Relaxed surfaces of Co10GeB3 (Fm-3m)

Miller indices refer to the conventional cell with roughly a = 10.4 Å. A slab's termination, or an adsorbate's site, needn't be the most stable one. Unless it was free, the lattice is the bulk crystal's, which may come from another functional.

A (111) slab with N added as an adsorbate (12 B, 40 Co, 4 Ge and 1 N atoms, net moment 42.1 μB), relaxed in RPBE with the first 39 atoms held:
57
Lattice="7.411 0 0 -3.7055 6.4181 0 0 0 25.263" pbc="T T F"
Co 0 4.279 5.825
B 0 2.389 6.613
B -1.636 5.224 6.613
B 1.636 5.224 6.613
Ge 3.706 2.139 6.671
Co 1.254 0.724 6.911
Co 6.157 0.724 6.911
Co 3.706 4.97 6.911
Co -1.735 3.277 7.205
Co 1.735 3.277 7.205
Co 0 6.283 7.205
Co 0 2.214 8.645
Co -1.788 5.311 8.645
Co 1.788 5.311 8.645
Co 2.47 1.426 8.934
Co 4.941 1.426 8.934
Co 3.706 3.566 8.934
B -1.645 3.329 9.27
B 1.645 3.329 9.27
B 0 6.178 9.27
Ge 0 0 9.439
Co 0 4.279 10.093
Co -1.234 2.139 10.952
Co 1.234 2.139 10.952
Co -2.47 4.28 10.952
Co 2.47 4.28 10.952
Co -1.236 6.417 10.952
Co 1.236 6.417 10.952
Co 0 0 11.811
Ge 0 4.279 12.465
B 1.645 0.95 12.634
B 5.766 0.95 12.634
B 3.706 4.519 12.634
Co 3.706 0.712 12.97
Co 2.47 2.853 12.97
Co 4.941 2.853 12.97
Co 0 2.043 13.255
Co -1.937 5.397 13.255
Co 1.937 5.397 13.255
Co 1.862 1.075 14.739
Co 5.551 1.083 14.744
Co 3.713 4.266 14.744
Co -1.204 3.584 14.933
Co 1.229 3.561 14.953
Co -0.007 5.702 14.953
B 0.006 1.865 15.307
B -2.088 5.491 15.307
B 2.056 5.466 15.257
Co 3.695 6.412 16.312
Ge 3.774 2.179 16.366
Co 2.53 0.031 16.896
Co 4.962 0.037 16.93
Co -1.181 2.216 16.915
Co 1.291 2.176 16.896
Co -2.377 4.287 16.915
Co 2.513 4.279 16.93
N 2.723 5.851 17.747

A (111) slab with N added as an adsorbate (12 B, 40 Co, 4 Ge and 1 N atoms, net moment 43 μB), relaxed in RPBE with the first 39 atoms held:
57
Lattice="7.411 0 0 -3.7055 6.4181 0 0 0 25.263" pbc="T T F"
Co 0 4.279 5.825
B 0 2.389 6.613
B -1.636 5.224 6.613
B 1.636 5.224 6.613
Ge 3.706 2.139 6.671
Co 1.254 0.724 6.911
Co 6.157 0.724 6.911
Co 3.706 4.97 6.911
Co -1.735 3.277 7.205
Co 1.735 3.277 7.205
Co 0 6.283 7.205
Co 0 2.214 8.645
Co -1.788 5.311 8.645
Co 1.788 5.311 8.645
Co 2.47 1.426 8.934
Co 4.941 1.426 8.934
Co 3.706 3.566 8.934
B -1.645 3.329 9.27
B 1.645 3.329 9.27
B 0 6.178 9.27
Ge 0 0 9.439
Co 0 4.279 10.093
Co -1.234 2.139 10.952
Co 1.234 2.139 10.952
Co -2.47 4.28 10.952
Co 2.47 4.28 10.952
Co -1.236 6.417 10.952
Co 1.236 6.417 10.952
Co 0 0 11.811
Ge 0 4.279 12.465
B 1.645 0.95 12.634
B 5.766 0.95 12.634
B 3.706 4.519 12.634
Co 3.706 0.712 12.97
Co 2.47 2.853 12.97
Co 4.941 2.853 12.97
Co 0 2.043 13.255
Co -1.937 5.397 13.255
Co 1.937 5.397 13.255
Co 1.9 1.097 14.725
Co 5.505 1.082 14.731
Co 3.69 4.226 14.731
Co -1.233 3.567 14.962
Co 1.235 3.559 14.963
Co -0.006 5.708 14.963
B -0.016 1.891 15.279
B -2.076 5.458 15.279
B 2.052 5.463 15.327
Co 0.011 0.006 16.073
Co 2.445 0 16.892
Co 1.223 2.117 16.892
Co 6.149 2.12 16.894
Co 4.911 4.265 16.894
Co 2.43 4.281 17.039
Co 1.217 6.381 17.039
Ge 3.696 2.134 17.128
N 1.714 5.268 18.196

A (111) slab with N added as an adsorbate (12 B, 40 Co, 4 Ge and 1 N atoms, net moment 41.8 μB), relaxed in RPBE with the first 39 atoms held:
57
Lattice="7.411 0 0 -3.7055 6.4181 0 0 0 25.263" pbc="T T F"
Co 0 4.279 5.825
B 0 2.389 6.613
B -1.636 5.224 6.613
B 1.636 5.224 6.613
Ge 3.706 2.139 6.671
Co 1.254 0.724 6.911
Co 6.157 0.724 6.911
Co 3.706 4.97 6.911
Co -1.735 3.277 7.205
Co 1.735 3.277 7.205
Co 0 6.283 7.205
Co 0 2.214 8.645
Co -1.788 5.311 8.645
Co 1.788 5.311 8.645
Co 2.47 1.426 8.934
Co 4.941 1.426 8.934
Co 3.706 3.566 8.934
B -1.645 3.329 9.27
B 1.645 3.329 9.27
B 0 6.178 9.27
Ge 0 0 9.439
Co 0 4.279 10.093
Co -1.234 2.139 10.952
Co 1.234 2.139 10.952
Co -2.47 4.28 10.952
Co 2.47 4.28 10.952
Co -1.236 6.417 10.952
Co 1.236 6.417 10.952
Co 0 0 11.811
Ge 0 4.279 12.465
B 1.645 0.95 12.634
B 5.766 0.95 12.634
B 3.706 4.519 12.634
Co 3.706 0.712 12.97
Co 2.47 2.853 12.97
Co 4.941 2.853 12.97
Co 0 2.043 13.255
Co -1.937 5.397 13.255
Co 1.937 5.397 13.255
Co 1.814 1.074 14.737
Co 5.606 1.056 14.712
Co 3.708 4.322 14.727
Co -1.214 3.57 14.911
Co -0.012 5.708 14.927
Co 1.274 3.513 15.042
B 0.015 1.874 15.345
B -2.088 5.478 15.318
B 2.059 5.495 15.294
Ge 3.748 2.171 15.903
Co 3.691 6.416 16.217
Co 2.488 0.093 16.876
Co 4.953 0.079 16.918
Co -1.222 2.131 16.931
Co 2.478 4.394 16.933
Co 4.919 4.314 16.969
Co 0.047 4.377 17.045
N -1.196 3.565 17.967

A (111) slab (12 B, 40 Co and 4 Ge atoms, net moment 45.5 μB), relaxed in RPBE with the first 39 atoms held:
56
Lattice="7.411 0 0 -3.7055 6.4181 0 0 0 25.263" pbc="T T F"
Co 0 4.279 5.825
B 0 2.389 6.613
B -1.636 5.224 6.613
B 1.636 5.224 6.613
Ge 3.706 2.139 6.671
Co 1.254 0.724 6.911
Co 6.157 0.724 6.911
Co 3.706 4.97 6.911
Co -1.735 3.277 7.205
Co 1.735 3.277 7.205
Co 0 6.283 7.205
Co 0 2.214 8.645
Co -1.788 5.311 8.645
Co 1.788 5.311 8.645
Co 2.47 1.426 8.934
Co 4.941 1.426 8.934
Co 3.706 3.566 8.934
B -1.645 3.329 9.27
B 1.645 3.329 9.27
B 0 6.178 9.27
Ge 0 0 9.439
Co 0 4.279 10.093
Co -1.234 2.139 10.952
Co 1.234 2.139 10.952
Co -2.47 4.28 10.952
Co 2.47 4.28 10.952
Co -1.236 6.417 10.952
Co 1.236 6.417 10.952
Co 0 0 11.811
Ge 0 4.279 12.465
B 1.645 0.95 12.634
B 5.766 0.95 12.634
B 3.706 4.519 12.634
Co 3.706 0.712 12.97
Co 2.47 2.853 12.97
Co 4.941 2.853 12.97
Co 0 2.043 13.255
Co -1.937 5.397 13.255
Co 1.937 5.397 13.255
Co 1.883 1.087 14.73
Co 5.527 1.087 14.73
Co 3.705 4.243 14.73
Co -1.238 3.564 14.97
Co 1.238 3.564 14.97
Co 0 5.708 14.97
B 0 1.897 15.293
B -2.063 5.47 15.293
B 2.063 5.47 15.293
Co 0 0 16.169
Co 2.471 0.017 16.915
Co 4.938 0.017 16.915
Co 1.25 2.132 16.915
Co 6.159 2.132 16.915
Co 2.483 4.268 16.915
Co 4.926 4.268 16.915
Ge 3.705 2.139 17.344

A (111) slab (12 B, 40 Co and 4 Ge atoms, net moment 54.4 μB), relaxed in r2SCAN with the first 28 atoms held:
56
Lattice="7.3065 0 0 -3.6533 6.3276 0 0 0 25.1115" pbc="T T F"
Ge 0 4.218 5.32
Co -1.21 2.135 5.811
Co 1.21 2.135 5.811
Co -2.41 4.212 5.811
Co 2.41 4.212 5.811
Co -1.199 6.308 5.811
Co 1.199 6.308 5.811
Co 3.653 2.109 6.567
B 2.012 1.162 7.425
B 5.294 1.162 7.425
B 3.653 4.004 7.425
Co 0 1.417 7.771
Co -2.426 5.619 7.771
Co 2.426 5.619 7.771
Co -1.796 3.182 7.994
Co 1.796 3.182 7.994
Co 0 6.292 7.994
Co 1.904 1.099 9.457
Co 5.403 1.099 9.457
Co 3.653 4.13 9.457
Co 0 2.805 9.727
Co -1.224 4.925 9.727
Co 1.224 4.925 9.727
B 3.653 0.25 10.058
B 2.043 3.039 10.058
B 5.263 3.039 10.058
Ge 0 0 10.234
Co 3.653 2.109 10.886
Co 2.424 0.008 11.735
Co 4.882 0.008 11.735
Co 1.219 2.095 11.735
Co 6.087 2.095 11.735
Co 2.448 4.224 11.735
Co 4.858 4.224 11.735
Co 0 0 12.577
Ge 3.653 2.109 13.193
B 0 1.874 13.417
B -2.03 5.39 13.417
B 2.03 5.39 13.417
Co -1.253 3.495 13.756
Co 1.253 3.495 13.756
Co 0 5.665 13.756
Co 1.765 1.019 14.005
Co 5.541 1.019 14.005
Co 3.653 4.289 14.005
Co 0 1.946 15.456
Co -1.968 5.355 15.456
Co 1.968 5.355 15.456
Co 3.653 0.656 15.728
Co 2.395 2.836 15.728
Co 4.912 2.836 15.728
Ge 0 4.218 15.915
B 1.67 0.964 16.031
B 5.637 0.964 16.031
B 3.653 4.4 16.031
Co 0 0 16.778

A (111) slab (12 B, 40 Co and 4 Ge atoms, net moment 54.2 μB), relaxed in r2SCAN with the first 28 atoms held:
56
Lattice="7.3065 0 0 -3.6533 6.3276 0 0 0 25.1115" pbc="T T F"
Co 0 0 5.849
B 1.669 0.964 6.593
B 5.637 0.964 6.593
B 3.653 4.4 6.593
Ge 0 4.218 6.705
Co 3.653 0.656 6.897
Co 2.395 2.836 6.897
Co 4.911 2.836 6.897
Co 0 1.948 7.169
Co -1.967 5.354 7.169
Co 1.967 5.354 7.169
Co 1.761 1.017 8.617
Co 5.546 1.017 8.617
Co 3.653 4.295 8.617
Co -1.249 3.497 8.868
Co 1.249 3.497 8.868
Co 0 5.661 8.868
B 0 1.859 9.218
B -2.043 5.398 9.218
B 2.043 5.398 9.218
Ge 3.653 2.109 9.394
Co 0 0 10.046
Co 2.429 0.011 10.886
Co 4.877 0.011 10.886
Co 1.224 2.098 10.886
Co 6.082 2.098 10.886
Co 2.448 4.218 10.886
Co 4.858 4.218 10.886
Co 3.653 2.109 11.717
Ge 0 0 12.392
B 3.653 0.26 12.545
B 2.051 3.034 12.545
B 5.255 3.034 12.545
Co 0 2.814 12.884
Co -1.217 4.921 12.884
Co 1.217 4.921 12.884
Co 1.934 1.117 13.195
Co 5.372 1.117 13.195
Co 3.653 4.094 13.195
Co -1.782 3.189 14.63
Co 1.782 3.189 14.63
Co 0 6.277 14.63
Co 0 1.419 14.85
Co -2.424 5.618 14.85
Co 2.424 5.618 14.85
B 2.011 1.161 15.206
B 5.295 1.161 15.206
B 3.653 4.005 15.206
Co 3.653 2.109 16.051
Co -1.209 2.136 16.815
Co 1.209 2.136 16.815
Co -2.408 4.212 16.815
Co 2.408 4.212 16.815
Co -1.199 6.307 16.815
Co 1.199 6.307 16.815
Ge 0 4.218 17.312

A (111) slab with H added as an adsorbate (12 B, 40 Co, 4 Ge and 1 H atoms, net moment 53.1 μB), relaxed in r2SCAN with the first 28 atoms held:
57
Lattice="7.3065 0 0 -3.6533 6.3276 0 0 0 25.1115" pbc="T T F"
Ge 0 4.218 5.32
Co -1.21 2.135 5.811
Co 1.21 2.135 5.811
Co -2.41 4.212 5.811
Co 2.41 4.212 5.811
Co -1.199 6.308 5.811
Co 1.199 6.308 5.811
Co 3.653 2.109 6.567
B 2.012 1.162 7.425
B 5.294 1.162 7.425
B 3.653 4.004 7.425
Co 0 1.417 7.771
Co -2.426 5.619 7.771
Co 2.426 5.619 7.771
Co -1.796 3.182 7.994
Co 1.796 3.182 7.994
Co 0 6.292 7.994
Co 1.904 1.099 9.457
Co 5.403 1.099 9.457
Co 3.653 4.13 9.457
Co 0 2.805 9.727
Co -1.224 4.925 9.727
Co 1.224 4.925 9.727
B 3.653 0.25 10.058
B 2.043 3.039 10.058
B 5.263 3.039 10.058
Ge 0 0 10.234
Co 3.653 2.109 10.886
Co 2.424 0.009 11.732
Co 4.882 0.009 11.732
Co 1.22 2.095 11.732
Co 6.086 2.095 11.733
Co 2.449 4.223 11.732
Co 4.858 4.223 11.733
Co 0 0 12.575
Ge 3.653 2.109 13.194
B 0 1.875 13.412
B -2.03 5.39 13.412
B 2.03 5.39 13.412
Co -1.252 3.496 13.755
Co 1.251 3.496 13.754
Co 0 5.663 13.754
Co 1.764 1.018 14.006
Co 5.543 1.018 14.005
Co 3.653 4.291 14.005
Co -0.001 1.98 15.438
Co -1.939 5.337 15.438
Co 1.937 5.337 15.437
Co 3.653 0.645 15.785
Co 2.385 2.841 15.785
Co 4.92 2.84 15.784
Ge -0.001 4.218 15.93
B 1.59 0.918 16.015
B 5.714 0.918 16.015
B 3.652 4.489 16.015
H 3.652 2.109 16.681
Co 3.651 6.326 16.82

A (111) slab with H added as an adsorbate (12 B, 40 Co, 4 Ge and 1 H atoms, net moment 44.5 μB), relaxed in RPBE with the first 39 atoms held:
57
Lattice="7.411 0 0 -3.7055 6.4181 0 0 0 25.263" pbc="T T F"
Co 0 4.279 5.825
B 0 2.389 6.613
B -1.636 5.224 6.613
B 1.636 5.224 6.613
Ge 3.706 2.139 6.671
Co 1.254 0.724 6.911
Co 6.157 0.724 6.911
Co 3.706 4.97 6.911
Co -1.735 3.277 7.205
Co 1.735 3.277 7.205
Co 0 6.283 7.205
Co 0 2.214 8.645
Co -1.788 5.311 8.645
Co 1.788 5.311 8.645
Co 2.47 1.426 8.934
Co 4.941 1.426 8.934
Co 3.706 3.566 8.934
B -1.645 3.329 9.27
B 1.645 3.329 9.27
B 0 6.178 9.27
Ge 0 0 9.439
Co 0 4.279 10.093
Co -1.234 2.139 10.952
Co 1.234 2.139 10.952
Co -2.47 4.28 10.952
Co 2.47 4.28 10.952
Co -1.236 6.417 10.952
Co 1.236 6.417 10.952
Co 0 0 11.811
Ge 0 4.279 12.465
B 1.645 0.95 12.634
B 5.766 0.95 12.634
B 3.706 4.519 12.634
Co 3.706 0.712 12.97
Co 2.47 2.853 12.97
Co 4.941 2.853 12.97
Co 0 2.043 13.255
Co -1.937 5.397 13.255
Co 1.937 5.397 13.255
Co 1.845 1.067 14.736
Co 5.56 1.069 14.733
Co 3.704 4.287 14.736
Co 1.228 3.57 14.94
Co -1.226 3.565 14.956
Co 0.005 5.697 14.956
B 0.006 1.886 15.307
B -2.068 5.473 15.299
B 2.076 5.47 15.307
Co 0.001 -0.001 16.226
Ge 3.689 2.149 16.163
Co 2.468 0.016 16.914
Co 4.929 0.031 16.918
Co 6.143 2.134 16.918
Co 1.232 2.155 16.948
Co 2.455 4.274 16.948
Co 4.926 4.273 16.914
H 1.568 3.373 18.05

A (100) slab (24 B, 80 Co and 8 Ge atoms, net moment 109.7 μB), relaxed in r2SCAN:
112
Lattice="7.3065 0 0 0 14.613 0 0 0 24.353" pbc="T T F"
Ge 0 3.624 7.154
Ge 3.653 14.607 7.158
B 3.653 3.685 7.547
B 3.653 10.897 7.475
Co 1.24 1.278 7.759
Co 6.066 1.278 7.759
Co 1.219 6.05 7.817
Co 6.087 6.05 7.817
Co 1.153 8.424 7.92
Co 6.153 8.424 7.92
Co 1.198 13.5 7.897
Co 6.109 13.5 7.897
Co 3.653 5.52 8.349
Co 3.653 9.134 8.309
Co 1.855 10.9 8.304
Co 5.451 10.9 8.304
Co 3.653 12.617 8.309
Co 3.653 1.955 8.362
Co 1.947 3.707 8.386
Co 5.359 3.707 8.386
Co 2.461 0.013 9.549
Co 4.845 0.013 9.549
Co 0 12.136 9.479
B 2.058 12.565 9.542
B 5.248 12.565 9.542
B 2.058 2.07 9.595
B 5.248 2.07 9.595
Co 0 2.474 9.55
Co 0 4.891 9.585
B 2.039 5.262 9.649
B 5.268 5.262 9.649
Co 2.441 7.288 9.554
Co 4.865 7.288 9.554
B 2.034 9.324 9.602
B 5.273 9.324 9.602
Co 0 9.736 9.563
Co 3.653 1.925 10.832
Co 3.653 9.194 10.801
Co 1.896 10.956 10.784
Co 5.41 10.956 10.784
Co 3.653 12.709 10.786
Co 1.89 3.662 10.859
Co 5.416 3.662 10.859
Co 3.653 5.414 10.851
Co 1.225 1.229 11.302
Co 6.082 1.229 11.302
Co 1.229 8.521 11.342
Co 6.077 8.521 11.342
Co 1.215 13.39 11.273
Co 6.092 13.39 11.273
Co 1.229 6.077 11.369
Co 6.078 6.077 11.369
B 3.653 10.959 11.842
B 3.653 3.653 11.897
Ge 3.653 -0.001 12.136
Ge 0 3.654 12.217
Ge 3.653 7.32 12.201
Ge 0 10.947 12.152
B 0 0.001 12.456
B 0 7.308 12.511
Co 2.424 9.745 13.011
Co 4.882 9.745 13.011
Co 2.424 12.189 12.984
Co 4.882 12.189 12.984
Co 2.429 2.424 13.051
Co 4.878 2.424 13.051
Co 2.439 4.876 13.08
Co 4.868 4.876 13.08
Co 0 1.728 13.521
Co 0 12.853 13.502
Co 1.763 14.605 13.494
Co 5.543 14.605 13.494
Co 0 5.557 13.567
Co 1.757 7.311 13.569
Co 5.549 7.311 13.569
Co 0 9.072 13.552
B 1.615 13.004 14.704
B 5.692 13.004 14.704
Co 3.653 1.18 14.803
B 1.595 1.583 14.758
B 5.711 1.583 14.758
Co 1.192 3.64 14.804
Co 6.114 3.64 14.804
B 1.595 5.701 14.811
B 5.711 5.701 14.811
Co 3.653 8.53 14.79
B 1.62 8.942 14.751
B 5.687 8.942 14.751
Co 1.212 10.978 14.799
Co 6.095 10.978 14.799
Co 3.653 13.375 14.768
Co 3.653 6.131 14.874
Co 0 1.698 15.991
Co 0 5.649 16.044
Co 1.798 7.366 16.049
Co 5.509 7.366 16.049
Co 0 9.133 16.044
Co 0 12.746 16.004
Co 1.706 14.56 15.967
Co 5.601 14.56 15.967
Co 2.5 9.842 16.433
Co 4.807 9.842 16.433
Co 2.455 4.767 16.456
Co 4.851 4.767 16.456
Co 2.434 12.217 16.536
Co 4.873 12.217 16.536
Co 2.413 2.375 16.594
Co 4.894 2.375 16.594
B 0 14.581 16.806
B 0 7.369 16.878
Ge 3.653 0.03 17.199
Ge 0 3.659 17.195

A (110) slab (18 B, 60 Co and 6 Ge atoms, net moment 79.1 μB), relaxed in r2SCAN with the first 28 atoms held:
84
Lattice="7.3065 0 0 0 10.333 0 0 0 23.7748" pbc="T T F"
Co 1.224 1.731 10.683
Co 6.082 1.731 10.683
Co 3.653 5.166 10.663
Co 1.224 8.602 10.683
Co 6.082 8.602 10.683
B 1.61 5.166 11.068
B 5.696 5.166 11.068
Co 0 3.929 11.208
Co 0 6.404 11.208
Co 3.653 1.237 11.362
Co 3.653 9.096 11.362
B 2.043 0 11.501
B 5.263 0 11.501
Co 0 0 11.907
Co 2.429 3.435 11.887
Co 4.877 3.435 11.887
Co 2.429 6.898 11.887
Co 4.877 6.898 11.887
Co 1.904 1.237 13.112
Co 5.403 1.237 13.112
B 3.653 2.277 13.112
Ge 0 2.583 13.112
Co 1.205 5.166 13.112
Co 6.102 5.166 13.112
Ge 0 7.75 13.112
B 3.653 8.056 13.112
Co 1.904 9.096 13.112
Co 5.403 9.096 13.112
Co 2.466 3.404 7.142
Co 4.84 3.404 7.142
Co 2.466 6.929 7.142
Co 4.84 6.929 7.142
Co 0 0 7.255
B 2.09 0 7.433
B 5.217 0 7.433
Co 3.653 1.249 7.556
Co 3.653 9.084 7.556
Co 0 3.876 7.661
Co 0 6.457 7.661
B 1.573 5.166 7.757
B 5.734 5.166 7.757
Co 1.247 1.712 8.199
Co 6.059 1.712 8.199
Co 3.653 5.166 8.204
Co 1.247 8.621 8.199
Co 6.059 8.621 8.199
Co 1.729 3.933 9.44
Co 5.577 3.933 9.44
Co 1.729 6.4 9.44
Co 5.577 6.4 9.44
Co 2.462 0 9.466
Co 4.844 0 9.466
Ge 3.653 2.594 9.516
B 0 2.853 9.459
B 0 7.48 9.459
Ge 3.653 7.739 9.516
Co 0 0 14.349
Co 2.456 3.454 14.373
Co 4.851 3.454 14.373
Co 2.456 6.879 14.373
Co 4.851 6.879 14.373
B 2.043 0 14.686
B 5.263 0 14.686
Co 3.653 1.231 14.814
Co 3.653 9.102 14.814
Co 0 3.929 14.991
Co 0 6.404 14.991
B 1.611 5.166 15.192
B 5.695 5.166 15.192
Co 1.242 1.688 15.619
Co 6.064 1.688 15.619
Co 1.242 8.645 15.619
Co 6.064 8.645 15.619
Co 3.653 5.166 15.691
Co 2.51 0 16.691
Co 4.797 0 16.691
Ge 3.653 2.616 16.675
B 0 2.817 16.671
B 0 7.516 16.671
Ge 3.653 7.717 16.675
Co 1.646 3.91 16.766
Co 5.661 3.91 16.766
Co 1.646 6.423 16.766
Co 5.661 6.423 16.766

A (331) slab (30 B, 100 Co and 10 Ge atoms, net moment 131.1 μB), relaxed in r2SCAN with the first 56 atoms held:
140
Lattice="7.3065 0 0 3.6533 15.9242 0 0 0 25.8977" pbc="T T F"
Co 5.403 11.368 10.862
Co 9.21 11.368 10.862
Co 1.224 0.272 10.982
Co 6.082 0.272 10.982
Co 3.653 3.317 10.962
Co 2.429 5.577 10.969
Co 4.877 5.577 10.969
B 3.653 10.355 11.101
Ge 7.307 10.057 11.171
B 2.043 2.145 11.382
B 5.263 2.145 11.382
Co 3.653 0.909 11.53
Co 7.307 2.238 11.776
Co 6.102 7.543 11.764
Co 8.511 7.543 11.764
Co 7.307 12.848 11.751
Co 3.653 14.177 11.997
B 5.263 12.941 12.145
B 9.35 12.941 12.145
B 3.653 4.731 12.426
Ge 7.307 5.029 12.356
Co 6.082 14.814 12.545
Co 8.531 14.814 12.545
Co 2.429 9.509 12.558
Co 4.877 9.509 12.558
Co 3.653 11.769 12.565
Co 1.904 3.719 12.665
Co 5.403 3.719 12.665
Co 1.904 1.31 13.233
Co 5.403 1.31 13.233
Co 7.307 9.184 13.333
Co 6.082 11.444 13.34
Co 8.531 11.444 13.34
Co 2.429 6.139 13.352
Co 4.877 6.139 13.352
Ge 0 0 13.541
B 3.653 0.298 13.471
B 5.696 8.012 13.752
B 8.917 8.012 13.752
Co 7.307 6.776 13.9
Co 7.307 2.791 14.122
Co 3.653 8.105 14.147
Co 4.858 13.41 14.134
Co 9.755 13.41 14.134
Co 3.653 4.12 14.368
B 2.043 2.884 14.516
B 5.263 2.884 14.516
Ge 3.653 10.895 14.727
B 7.307 10.597 14.797
Co 3.653 1.712 14.936
Co 1.224 4.757 14.916
Co 6.082 4.757 14.916
Co 6.082 15.376 14.928
Co 8.531 15.376 14.928
Co 5.557 9.585 15.036
Co 9.056 9.585 15.036
Co 7.307 1.277 7.313
Co 3.653 2.401 7.32
B 2.065 1.185 7.443
B 5.242 1.185 7.443
Co 3.653 0.01 7.85
B 7.307 8.946 7.77
Co 1.324 3.113 7.895
Co 5.983 3.113 7.895
Co 5.651 7.847 7.926
Co 8.962 7.847 7.926
Ge 3.653 9.127 7.878
Co 6.136 13.761 7.951
Co 8.477 13.761 7.951
Co 1.688 5.533 8.438
Co 5.619 5.533 8.438
Co 3.653 13.437 8.513
Co 6.039 10.272 8.575
Co 8.574 10.272 8.575
Co 4.894 15.635 8.578
Co 9.719 15.635 8.578
B 7.307 4.483 8.714
Ge 3.653 4.28 8.829
B 5.248 12.174 8.952
B 9.365 12.174 8.952
Co 3.653 6.922 9.208
Co 3.653 11.051 9.172
Co 2.458 1.674 9.417
Co 4.848 1.674 9.417
Co 7.307 12.161 9.363
Co 7.307 8.31 9.635
B 1.643 7.078 9.793
B 5.664 7.078 9.793
B 3.653 14.819 10.07
Ge 7.307 15.067 10.06
Co 1.21 3.669 10.209
Co 6.097 3.669 10.209
Co 7.307 5.91 10.158
Co 2.426 8.962 10.169
Co 4.881 8.962 10.169
Co 5.377 13.753 10.278
Co 9.236 13.753 10.278
Co 1.713 7.183 15.616
Co 5.593 7.183 15.616
Co 1.214 1.358 15.69
Co 6.092 1.358 15.69
Co 3.653 15.045 15.729
Co 6.096 11.995 15.753
Co 8.517 11.995 15.753
Ge 3.653 5.889 15.88
B 7.307 6.129 15.851
B 5.293 13.87 16.104
B 9.32 13.87 16.104
Co 3.653 12.656 16.253
Co 2.462 3.358 16.484
Co 4.845 3.358 16.484
Co 3.653 8.71 16.512
Co 7.307 9.923 16.733
Co 7.307 14.021 16.704
B 5.669 8.745 16.862
B 8.944 8.745 16.862
Ge 3.653 0.728 17.056
B 7.307 0.538 17.175
Co 1.252 5.299 17.331
Co 6.054 5.299 17.331
Co 4.909 10.644 17.353
Co 9.704 10.644 17.353
Co 7.307 7.47 17.48
Co 5.339 15.406 17.461
Co 9.274 15.406 17.461
Co 1.326 1.902 18.003
Co 5.981 1.902 18.003
Co 2.468 7.2 17.997
Co 4.838 7.2 17.997
Co 5.299 13.076 17.976
Co 9.314 13.076 17.976
Co 3.653 5.015 18.09
Ge 7.307 11.817 18.119
B 3.653 11.967 18.122
B 2.068 3.826 18.462
B 5.238 3.826 18.462
Co 3.653 2.598 18.57
Co 7.307 3.736 18.592
Co 6.114 9.147 18.749
Co 8.499 9.147 18.749

A (210) slab (30 B, 100 Co and 10 Ge atoms, net moment 132.8 μB), relaxed in r2SCAN with the first 49 atoms held:
140
Lattice="10.333 0 0 -5.1665 11.5526 0 0 0 25.852" pbc="T T F"
B 5.166 11.279 10.892
Ge -2.583 5.776 11.029
Ge 2.583 5.776 11.029
B 5.166 0.274 11.166
Co 1.731 0.762 11.41
Co 8.602 0.762 11.41
Co 0 4.633 11.41
Co -1.731 8.468 11.422
Co 1.731 8.468 11.422
Co -3.929 9.795 11.534
Co 3.929 9.795 11.534
Co 3.929 3.97 11.631
Co 6.404 3.97 11.631
B 5.166 8.224 11.91
B 2.889 2.311 12.184
B 7.444 2.311 12.184
Co 5.166 6.157 12.172
Co 0 10.016 12.197
B 0 7.95 12.458
Co 3.929 0.651 12.738
Co 6.404 0.651 12.738
Co -1.237 6.378 12.835
Co 1.237 6.378 12.835
Co -3.435 7.706 12.946
Co 3.435 7.706 12.946
Co 1.731 3.859 12.959
Co 8.602 3.859 12.959
Co 5.166 11.54 12.959
B 5.166 4.347 13.203
Ge -2.583 10.397 13.34
Ge 2.583 10.397 13.34
B 0 4.895 13.477
Co 1.731 1.536 13.733
Co 8.602 1.536 13.733
Co 3.435 5.383 13.721
Co 6.898 5.383 13.721
Co 5.166 9.254 13.721
Co 3.929 2.864 13.844
Co 6.404 2.864 13.844
Co -1.237 8.591 13.942
Co 1.237 8.591 13.942
B 5.166 1.292 14.221
Co 0 3.085 14.507
B -2.277 6.932 14.495
B 2.277 6.932 14.495
Co 0 10.778 14.483
B 0 1.018 14.769
Co -1.237 5.272 15.048
Co 1.237 5.272 15.048
Co -1.29 6.336 7.129
Co 1.29 6.336 7.129
Co 0 8.536 7.575
Co 0 0.884 7.706
B 2.291 4.655 7.671
B 8.042 4.655 7.671
B 5.166 10.145 7.999
Co -1.245 2.98 8.111
Co 1.245 2.98 8.111
Co 3.907 8.65 8.221
Co 6.426 8.65 8.221
Co 5.166 2.26 8.377
Co 3.406 6.166 8.396
Co 6.927 6.166 8.396
Co -1.661 10.057 8.366
Co 1.661 10.057 8.366
Ge 2.707 1.14 8.63
Ge 7.626 1.14 8.63
B 0 6.654 8.637
B 5.166 7.176 8.777
Co 5.166 0.001 9.015
Co 3.451 3.759 9.02
Co 6.882 3.759 9.02
Co -1.724 7.74 9.07
Co 1.724 7.74 9.07
Co -1.233 5.18 9.24
Co 1.233 5.18 9.24
Co -3.919 10.921 9.282
Co 3.919 10.921 9.282
B 0 3.609 9.587
Co 5.166 5.385 9.84
Co 0 1.559 9.899
B -2.907 9.271 9.863
B 2.907 9.271 9.863
B 5.166 3.319 10.149
Co 3.926 7.578 10.414
Co 6.407 7.578 10.414
Co 3.928 1.749 10.542
Co 6.405 1.749 10.542
Co 1.726 3.076 10.647
Co 8.606 3.076 10.647
Co -1.726 10.798 10.649
Co 1.726 10.798 10.649
Co 0 6.93 10.676
Co -3.93 10.988 15.171
Co 3.93 10.988 15.171
Co 3.45 0.784 15.279
Co 6.883 0.784 15.279
Co 5.166 4.607 15.277
Co -3.465 8.463 15.304
Co 3.465 8.463 15.304
B 0 8.976 15.505
Ge 2.619 3.514 15.608
Ge 7.714 3.514 15.608
B 5.166 9.516 15.865
Co 5.166 2.353 15.994
Co -1.742 9.972 16.011
Co 1.742 9.972 16.011
Co 3.469 6.172 16.134
Co 6.864 6.172 16.134
Co -1.217 7.474 16.098
Co 1.217 7.474 16.098
Co 1.257 1.683 16.251
Co 9.076 1.683 16.251
B 0 5.903 16.517
B -2.849 11.53 16.809
B 2.849 11.53 16.809
Co 0 3.861 16.854
Co 5.166 7.71 16.946
B 5.166 5.61 17.082
Co -3.908 9.889 17.442
Co 3.908 9.889 17.442
Co 3.923 4.077 17.487
Co 6.41 4.077 17.487
Co 3.567 1.512 17.642
Co 6.766 1.512 17.642
Co -1.753 5.434 17.577
Co 1.753 5.434 17.577
Co 0 9.238 17.615
B 0 2.071 17.919
Ge -2.441 8.111 17.939
Ge 2.441 8.111 17.939
B 5.166 2.667 18.012
Co 1.839 3.094 18.145
Co 8.494 3.094 18.145
Co -1.592 10.781 18.249
Co 1.592 10.781 18.249
Co 0 6.994 18.259
Co 1.289 0.602 18.415
Co 9.044 0.602 18.415
B 5.166 10.703 18.664
